Relaxed surfaces of Pd4GaSi (Pmc21)

Miller indices refer to the conventional cell with roughly a = 4.0 Å, b = 7.8 Å, c = 5.5 Å. A slab's termination, or an adsorbate's site, needn't be the most stable one. Unless it was free, the lattice is the bulk crystal's, which may come from another functional.

A (011) slab (6 Ga, 24 Pd and 6 Si atoms), relaxed in r2SCAN with the first 12 atoms held:
36
Lattice="3.8787 0 0 0 9.6056 0 0 0 27.1798" pbc="T T F"
Si 1.939 6.009 11.801
Pd 0 8.124 11.935
Pd 1.939 3.571 12.273
Pd 0 1.252 12.62
Si 1.939 9.438 12.875
Pd 0 5.419 13.118
Pd 1.939 7.284 13.891
Ga 0 3.186 14.215
Pd 1.939 1.552 14.617
Pd 0 9.058 14.96
Pd 1.939 4.522 15.283
Ga 0 6.5 15.379
Si 1.939 2.356 7.336
Pd 0 4.284 7.352
Pd 0 7.107 7.784
Pd 1.939 9.503 7.811
Si 1.939 5.752 7.985
Pd 0 1.746 8.484
Pd 1.939 3.685 9.334
Ga 0 9.024 9.445
Pd 1.939 7.396 9.852
Pd 0 5.419 10.329
Pd 1.939 0.782 10.637
Ga 0 2.838 10.741
Si 1.939 0.006 16.433
Pd 0 2.218 16.562
Pd 1.939 7.179 16.954
Pd 0 4.997 17.314
Si 1.939 3.545 17.702
Pd 0 9.001 17.745
Pd 1.939 1.277 18.499
Ga 0 6.821 19.157
Pd 0 3.095 19.311
Pd 1.939 5.293 19.346
Pd 1.939 8.38 19.743
Ga 0 0.606 19.993
